Relaxed point defects in SiO2 (Cm)

Each is one defect in a periodic cell, named by the atoms that it adds and removes. Nearby atoms may have rearranged, and its site needn't be the most stable one. Unless it was free, the lattice is the bulk crystal's, which may come from another functional.

P in place of one O atom (O47PSi24, charge -1), loosely relaxed in r2SCAN:
72
Lattice="-10.4366 0 0.0175 -2.833 7.5412 -8.5922 -2.833 -7.5412 -8.5922" pbc="T T T"
O -5.741 -0.056 -14.268
Si -5.665 -1.64 -14.17
Si -5.536 1.579 -14.192
Si -8.64 -1.579 -13.986
Si -8.525 1.575 -13.978
O -7.146 -2.159 -13.736
O -8.748 -0.003 -13.652
O -7.026 2.05 -13.626
P -14.113 1.979 -13.266
O -4.62 -2.276 -13.116
O -9.544 2.447 -13.074
O -9.624 -2.394 -13
Si -9.677 -3.716 -12.073
Si -4.432 -3.485 -12.058
Si -4.344 3.562 -12.068
Si -9.697 3.714 -12.08
O -5.789 3.478 -11.308
O -8.33 -3.879 -11.217
O -13.547 -3.185 -11.17
O -11.015 3.512 -11.184
O -8.398 3.879 -11.152
O -10.942 -3.573 -11.102
O -5.714 -3.569 -11.095
O -13.692 3.63 -10.833
Si -7.024 3.682 -10.335
Si -7.059 -3.767 -10.246
Si -12.296 -3.599 -10.241
Si -12.254 3.7 -10.175
O -12.494 -5.096 -9.672
O -12.194 5.178 -9.505
O -6.966 -5.107 -9.35
O -7.185 2.394 -9.362
O -6.81 4.979 -9.393
O -7.233 -2.492 -9.273
O -4.473 -5.881 -9.127
O -12.18 -2.535 -9.025
O -12.139 2.555 -9.031
O -4.345 5.787 -8.832
Si -2.92 -5.997 -8.665
O -9.657 1.767 -8.696
O -9.697 -1.806 -8.632
O -11.62 0.004 -8.58
O -7.732 -0.034 -8.584
Si -5.968 -6.077 -8.54
Si -13.189 5.988 -8.532
Si -5.923 5.965 -8.499
Si -8.09 1.525 -8.374
Si -8.128 -1.574 -8.315
Si -11.236 -1.525 -8.2
Si -11.196 1.531 -8.247
O -2.779 -5.459 -7.173
O -2.443 5.402 -7.069
O -6.03 -5.74 -6.961
O -6.21 5.671 -6.932
O -7.83 -1.945 -6.776
O -7.796 1.932 -6.835
O -11.337 1.79 -6.66
O -11.411 -1.726 -6.612
Si -7.95 1.56 -5.269
Si -7.99 -1.531 -5.222
Si -11.055 1.572 -5.087
Si -11.116 -1.485 -5.033
O -7.541 0.015 -5.038
O -9.527 -1.704 -4.762
O -9.478 1.806 -4.795
O -11.472 0.067 -4.678
O -6.984 2.506 -4.405
O -7.026 -2.463 -4.347
O -1.457 2.641 -4.246
O -1.549 -2.438 -4.116
O -3.576 -0.064 -0.214
O -10.016 0.011 -0.147

P in place of one O atom (O47PSi24, charge +1), loosely relaxed in r2SCAN:
72
Lattice="-10.4366 0 0.0175 -2.833 7.5412 -8.5922 -2.833 -7.5412 -8.5922" pbc="T T T"
Si -5.628 1.598 -13.86
Si -8.652 -1.568 -13.795
Si -5.605 -1.481 -13.812
Si -8.799 1.52 -13.822
O -5.223 0.066 -13.551
O -7.215 1.814 -13.627
O -9.102 -0.043 -13.539
O -7.117 -1.771 -13.329
O -4.583 -2.432 -13.039
O -9.597 -2.522 -12.928
O -4.807 2.588 -12.858
O -9.63 2.437 -12.78
Si -9.652 -3.938 -12.133
Si -4.38 -3.717 -12.073
Si -9.926 3.859 -12.057
Si -4.897 3.981 -12.035
O -6.447 4.243 -11.638
O -11.442 3.911 -11.445
O -10.995 -3.993 -11.255
O -8.361 -4.14 -11.207
O -5.721 -3.99 -11.24
O -13.576 -3.435 -11.081
O -8.911 4.135 -10.818
Si -7.035 -3.987 -10.322
Si -12.234 -3.76 -10.263
Si -7.386 3.951 -10.341
Si -12.269 3.831 -10.073
P -4.052 3.669 -9.917
O -7.196 2.467 -9.717
O -7.101 -2.595 -9.509
O -12.42 -5.103 -9.371
O -6.955 -5.245 -9.296
O -11.97 -2.518 -9.283
O -11.852 2.479 -9.344
O -6.926 5.034 -9.202
O -12.104 5.197 -9.183
O -4.286 5.374 -9.017
O -7.454 -0.066 -8.938
O -9.513 -1.726 -8.819
O -9.47 1.62 -8.745
Si -7.919 -1.58 -8.578
O -11.518 -0.026 -8.645
Si -7.869 1.465 -8.629
O -5.951 7.466 -8.648
O -4.442 -5.49 -8.527
Si -11.064 -1.557 -8.392
Si -11.031 1.483 -8.391
Si -5.861 5.894 -8.379
Si -2.778 6.033 -8.387
Si -5.957 -6.011 -8.307
Si -2.892 -5.902 -8.349
O -7.419 1.866 -7.128
O -7.614 -1.937 -7.033
O -11.326 1.933 -6.875
O -6.392 -5.749 -6.771
O -2.43 -5.641 -6.818
O -11.289 -1.923 -6.828
O -5.88 5.601 -6.805
O -2.727 5.741 -6.825
Si -7.734 1.515 -5.574
Si -7.835 -1.558 -5.484
Si -10.887 1.575 -5.363
Si -10.95 -1.508 -5.306
O -7.394 -0.029 -5.265
O -9.293 1.786 -5.238
O -9.381 -1.766 -5.046
O -11.281 0.043 -5.035
O -6.938 -2.517 -4.557
O -6.817 2.434 -4.644
O -11.676 2.522 -4.352
O -1.414 -2.367 -4.285
O -10.379 0.046 -0.094

P in place of one O atom (O47PSi24, atomic moments summing to 0.4 μB), loosely relaxed in r2SCAN:
72
Lattice="-10.4366 0 0.0175 -2.833 7.5412 -8.5922 -2.833 -7.5412 -8.5922" pbc="T T T"
Si -5.602 1.528 -14.365
Si -5.595 -1.554 -14.214
Si -8.65 -1.542 -14.153
Si -8.594 1.616 -14.197
O -7.119 -2.048 -13.977
O -7.063 2.091 -13.919
O -8.746 0.043 -13.846
O -5.503 0.006 -13.825
P -14.147 2.507 -13.752
O -4.605 -2.412 -13.274
O -9.574 2.5 -13.266
O -9.604 -2.348 -13.137
Si -9.703 -3.558 -12.068
Si -9.7 3.608 -12.087
Si -4.445 -3.422 -12.013
Si -4.357 3.602 -11.975
O -5.765 3.25 -11.268
O -8.354 -3.599 -11.211
O -10.977 3.272 -11.161
O -8.364 3.609 -11.204
O -10.962 -3.295 -11.104
O -5.748 -3.316 -11.079
O -13.577 -3.028 -11.123
O -13.628 3.244 -10.9
Si -7.031 3.547 -10.314
Si -7.079 -3.659 -10.247
Si -12.301 -3.467 -10.231
Si -12.223 3.495 -10.163
O -12.461 -5.02 -9.777
O -6.975 -5.138 -9.602
O -12.267 5.006 -9.583
O -6.804 4.954 -9.552
O -4.473 -5.778 -9.293
O -7.183 2.369 -9.218
O -7.243 -2.576 -9.062
Si -13.355 -6.076 -8.953
O -12.128 2.438 -8.952
O -12.185 -2.535 -8.904
O -4.348 5.664 -8.9
Si -5.974 -6.067 -8.753
Si -13.203 6.002 -8.732
Si -5.926 5.939 -8.64
O -7.82 -0.078 -8.517
O -9.642 1.819 -8.423
O -9.695 -1.942 -8.313
O -11.523 -0.042 -8.312
Si -8.073 1.487 -8.211
Si -8.12 -1.616 -8.124
Si -11.242 -1.6 -7.982
Si -11.185 1.516 -8.043
O -2.715 -5.946 -7.384
O -6.104 -5.722 -7.174
O -12.799 5.858 -7.168
O -6.277 5.698 -7.08
O -7.669 1.823 -6.682
O -7.712 -1.858 -6.583
O -11.463 1.88 -6.494
O -11.538 -1.844 -6.402
Si -7.938 1.57 -5.108
Si -7.97 -1.498 -5.031
Si -11.12 -1.461 -4.876
Si -11.08 1.612 -4.949
O -9.492 1.847 -4.753
O -9.535 -1.724 -4.678
O -7.569 0.04 -4.744
O -11.463 0.088 -4.575
O -7.031 2.572 -4.243
O -7.06 -2.461 -4.126
O -1.45 2.611 -3.998
O -1.495 -2.361 -3.817
O -10.108 -0.054 -0.736
O -3.483 -0.081 -0.417

P in place of one O atom (O47PSi24, charge +2, atomic moments summing to 0.6 μB), loosely relaxed in r2SCAN:
72
Lattice="-10.4366 0 0.0175 -2.833 7.5412 -8.5922 -2.833 -7.5412 -8.5922" pbc="T T T"
Si -5.647 1.549 -13.878
Si -8.648 -1.593 -13.793
Si -5.6 -1.508 -13.775
Si -8.809 1.493 -13.829
O -9.104 -0.068 -13.558
O -7.223 1.79 -13.634
O -5.22 0.041 -13.525
O -7.117 -1.798 -13.323
O -9.607 -2.549 -12.957
O -4.57 -2.466 -13.04
O -4.838 2.577 -12.883
O -9.624 2.411 -12.772
Si -5.052 3.993 -12.187
Si -9.664 -3.948 -12.13
Si -9.922 3.836 -12.072
Si -4.391 -3.738 -12.048
O -6.544 4.223 -11.678
O -11.436 3.887 -11.427
O -11.016 -3.98 -11.27
O -8.385 -4.127 -11.187
O -5.748 -3.988 -11.243
O -13.601 -3.439 -11.049
O -8.954 4.121 -10.789
Si -7.053 -3.978 -10.317
Si -12.24 -3.746 -10.264
Si -7.429 3.94 -10.329
P -3.964 3.992 -10.09
Si -12.134 3.862 -10
O -7.17 2.486 -9.678
O -7.103 -2.585 -9.506
O -12.4 -5.09 -9.362
O -6.96 -5.24 -9.293
O -11.983 -2.499 -9.29
O -11.915 2.493 -9.255
O -6.891 5.045 -9.246
O -12.007 5.234 -9.132
O -4.221 5.338 -9.043
O -7.492 -0.054 -8.941
O -9.521 -1.735 -8.811
O -9.482 1.691 -8.752
Si -7.928 -1.579 -8.577
O -11.502 -0.016 -8.622
Si -7.884 1.471 -8.608
O -4.435 -5.476 -8.525
Si -2.887 -5.88 -8.357
Si -11.068 -1.56 -8.393
Si -5.897 5.922 -8.371
Si -5.951 -5.989 -8.311
Si -11.026 1.484 -8.343
Si -13.115 6.078 -8.323
O -7.436 1.852 -7.106
O -7.618 -1.932 -7.032
O -6.395 -5.765 -6.775
O -2.423 -5.676 -6.82
O -11.304 -1.935 -6.829
O -11.317 1.936 -6.834
O -5.846 5.583 -6.822
O -2.721 5.741 -6.804
Si -7.842 -1.572 -5.483
Si -7.737 1.5 -5.547
Si -10.942 -1.509 -5.324
Si -10.881 1.568 -5.322
O -7.411 -0.047 -5.239
O -9.29 1.781 -5.203
O -9.389 -1.81 -5.036
O -11.27 0.028 -5.02
O -6.942 -2.54 -4.561
O -6.808 2.409 -4.623
O -1.448 -2.362 -4.298
O -11.683 2.486 -4.302
O -3.079 -0.065 -0.075
O -10.376 0.057 -0.114

B in place of one Si atom (BO48Si23, charge -1), loosely relaxed in r2SCAN:
72
Lattice="-10.4366 0 0.0175 -2.833 7.5412 -8.5922 -2.833 -7.5412 -8.5922" pbc="T T T"
O -9.192 -0.018 -17.145
Si -5.474 -1.529 -13.977
Si -5.471 1.547 -13.986
Si -8.6 -1.527 -13.824
Si -8.585 1.547 -13.831
O -5.025 0.006 -13.727
O -9.019 0.011 -13.564
O -7.021 -1.719 -13.532
O -7.012 1.723 -13.515
O -4.533 2.543 -13.173
O -4.549 -2.524 -13.128
O -9.436 2.501 -12.874
O -9.439 -2.454 -12.825
Si -4.391 3.833 -12.18
Si -9.671 -3.859 -12.058
Si -4.431 -3.744 -12.066
Si -9.667 3.895 -12.081
O -8.374 -4.212 -11.167
O -5.769 -3.761 -11.172
O -13.569 3.474 -11.202
O -5.727 3.823 -11.24
O -8.343 4.245 -11.227
O -10.969 -3.698 -11.132
O -13.589 -3.433 -11.121
O -10.923 3.686 -11.109
Si -7.085 -3.868 -10.264
Si -12.287 3.658 -10.267
Si -7.047 3.879 -10.338
Si -12.282 -3.667 -10.206
O -7.302 2.465 -9.578
O -12.392 -5.107 -9.475
O -7.294 -2.467 -9.493
O -12.388 5.047 -9.438
O -6.905 -5.07 -9.198
O -12.227 2.435 -9.213
O -6.889 5.03 -9.205
O -12.197 -2.515 -9.089
O -4.403 -5.803 -8.843
O -9.725 -1.803 -8.781
O -7.788 0.004 -8.808
O -4.398 5.76 -8.779
O -9.723 1.804 -8.748
O -11.636 -0.028 -8.551
Si -2.831 -6.03 -8.524
Si -8.161 -1.543 -8.493
Si -8.137 1.56 -8.534
Si -2.82 5.986 -8.502
Si -5.929 -6.014 -8.348
Si -11.264 1.518 -8.305
Si -5.937 5.976 -8.333
Si -11.232 -1.564 -8.188
O -2.538 -5.682 -6.978
O -7.811 -1.907 -6.965
O -7.741 1.946 -7.009
O -2.496 5.657 -6.953
O -6.047 -5.627 -6.786
O -11.467 1.906 -6.752
O -6.095 5.611 -6.763
O -11.339 -1.877 -6.643
Si -8.096 -1.524 -5.403
Si -7.977 1.557 -5.447
B -11.038 -1.511 -5.245
O -7.584 0.014 -5.208
Si -11.08 1.425 -5.24
O -9.604 -1.731 -4.969
O -11.386 -0.104 -4.996
O -9.508 1.817 -5.019
O -7.103 -2.452 -4.522
O -7.03 2.505 -4.548
O -11.833 -2.343 -4.347
O -1.466 2.383 -4.229
O -10.034 -0.023 -0.204

B in place of one Si atom (BO48Si23, charge +1, atomic moments summing to 1.8 μB), loosely relaxed in r2SCAN:
72
Lattice="-10.4366 0 0.0175 -2.833 7.5412 -8.5922 -2.833 -7.5412 -8.5922" pbc="T T T"
O -9.13 0.028 -17.136
Si -5.452 -1.502 -14.006
B -5.512 1.495 -13.986
Si -8.597 -1.57 -13.806
Si -8.512 1.534 -13.785
O -7.001 -1.85 -13.716
O -5.2 0.09 -13.726
O -6.908 1.762 -13.697
O -8.837 -0.01 -13.448
O -4.64 2.347 -13.215
O -4.518 -2.409 -13.076
O -9.388 -2.481 -12.762
O -9.285 2.462 -12.744
Si -4.519 3.595 -12.174
Si -4.48 -3.696 -12.082
Si -9.673 -3.898 -12.026
Si -9.65 3.876 -12.047
O -5.849 -3.757 -11.259
O -5.843 3.723 -11.282
O -11.03 -3.784 -11.18
O -13.653 3.386 -11.23
O -11.027 3.719 -11.236
O -8.433 -4.253 -11.066
O -13.657 -3.544 -11.087
O -8.432 4.284 -11.078
Si -7.096 -3.869 -10.26
Si -12.347 3.672 -10.328
Si -7.088 3.9 -10.28
Si -12.314 -3.688 -10.23
O -7.256 -2.444 -9.519
O -7.263 2.503 -9.491
O -12.489 5.084 -9.539
O -12.374 -5.011 -9.29
O -12.215 -2.407 -9.263
O -6.835 -5.02 -9.161
O -12.219 2.502 -9.228
O -6.812 5.087 -9.227
O -9.697 -1.767 -8.877
O -7.769 0.027 -8.807
O -9.701 1.838 -8.813
O -4.363 -5.711 -8.589
O -11.616 0.036 -8.614
Si -8.13 -1.523 -8.546
Si -8.13 1.575 -8.518
O -4.373 5.773 -8.546
Si -13.221 6.014 -8.467
Si -2.791 -5.998 -8.391
Si -11.219 -1.507 -8.397
Si -11.235 1.58 -8.365
Si -5.93 -5.971 -8.263
Si -5.947 6.016 -8.267
O -7.839 -1.902 -7.002
O -7.807 1.913 -6.971
O -12.698 5.75 -6.95
O -2.402 -5.83 -6.815
O -11.345 -1.896 -6.837
O -11.395 1.907 -6.793
O -6.159 -5.641 -6.693
O -6.27 5.67 -6.718
Si -7.961 -1.564 -5.425
Si -7.959 1.532 -5.407
Si -11.063 -1.566 -5.286
Si -11.079 1.521 -5.257
O -7.555 -0.018 -5.185
O -11.462 -0.03 -4.973
O -9.503 1.741 -4.955
O -9.497 -1.795 -4.949
O -6.994 -2.528 -4.588
O -7.003 2.48 -4.538
O -1.519 -2.569 -4.415
O -1.512 2.472 -4.324
O -10.045 0.024 -0.201

B in place of one Si atom (BO48Si23, atomic moments summing to 0.9 μB), loosely relaxed in r2SCAN:
72
Lattice="-10.4366 0 0.0175 -2.833 7.5412 -8.5922 -2.833 -7.5412 -8.5922" pbc="T T T"
Si -5.461 -1.495 -14.015
B -5.505 1.501 -13.977
Si -8.6 -1.557 -13.809
O -5.169 0.084 -13.754
Si -8.486 1.53 -13.789
O -7.008 -1.859 -13.719
O -6.905 1.755 -13.696
O -8.865 -0.01 -13.447
O -4.637 2.344 -13.202
O -4.532 -2.409 -13.076
O -9.394 -2.483 -12.769
O -9.283 2.458 -12.749
Si -4.518 3.582 -12.194
Si -4.481 -3.692 -12.084
Si -9.645 3.867 -12.054
Si -9.674 -3.894 -12.028
O -5.83 3.736 -11.271
O -11.029 -3.789 -11.174
O -5.844 -3.764 -11.248
O -13.65 3.391 -11.231
O -11.019 3.719 -11.233
O -8.43 -4.248 -11.068
O -13.654 -3.538 -11.092
O -8.429 4.283 -11.081
Si -7.094 -3.872 -10.252
Si -12.35 3.675 -10.335
Si -7.08 3.902 -10.286
Si -12.316 -3.693 -10.222
O -7.258 -2.444 -9.516
O -7.263 2.508 -9.487
O -12.483 5.086 -9.54
O -12.384 -5.015 -9.289
O -12.211 -2.405 -9.264
O -6.842 -5.023 -9.155
O -12.214 2.505 -9.23
O -6.824 5.09 -9.226
O -9.698 -1.763 -8.876
O -7.761 0.029 -8.807
O -9.699 1.837 -8.816
O -6.291 -7.513 -8.555
O -4.368 -5.702 -8.59
O -11.622 0.038 -8.617
O -4.377 5.757 -8.552
Si -8.134 -1.519 -8.541
Si -8.129 1.575 -8.517
Si -13.226 6.012 -8.469
Si -2.798 -6.005 -8.378
Si -11.218 -1.503 -8.39
Si -11.231 1.579 -8.367
Si -5.949 6.017 -8.268
Si -5.93 -5.97 -8.245
O -7.835 -1.902 -7.001
O -7.804 1.916 -6.97
O -12.705 5.729 -6.956
O -2.369 -5.853 -6.818
O -11.352 -1.889 -6.832
O -11.394 1.912 -6.796
O -6.187 -5.647 -6.687
O -6.274 5.666 -6.721
Si -7.966 -1.561 -5.425
Si -7.962 1.529 -5.409
Si -11.07 -1.566 -5.276
Si -11.075 1.522 -5.262
O -7.549 -0.017 -5.182
O -11.464 -0.022 -4.974
O -9.501 1.748 -4.952
O -9.498 -1.787 -4.949
O -6.997 -2.526 -4.586
O -7.003 2.475 -4.535
O -1.516 -2.548 -4.39
O -1.51 2.475 -4.328
O -10.061 0.019 -0.214
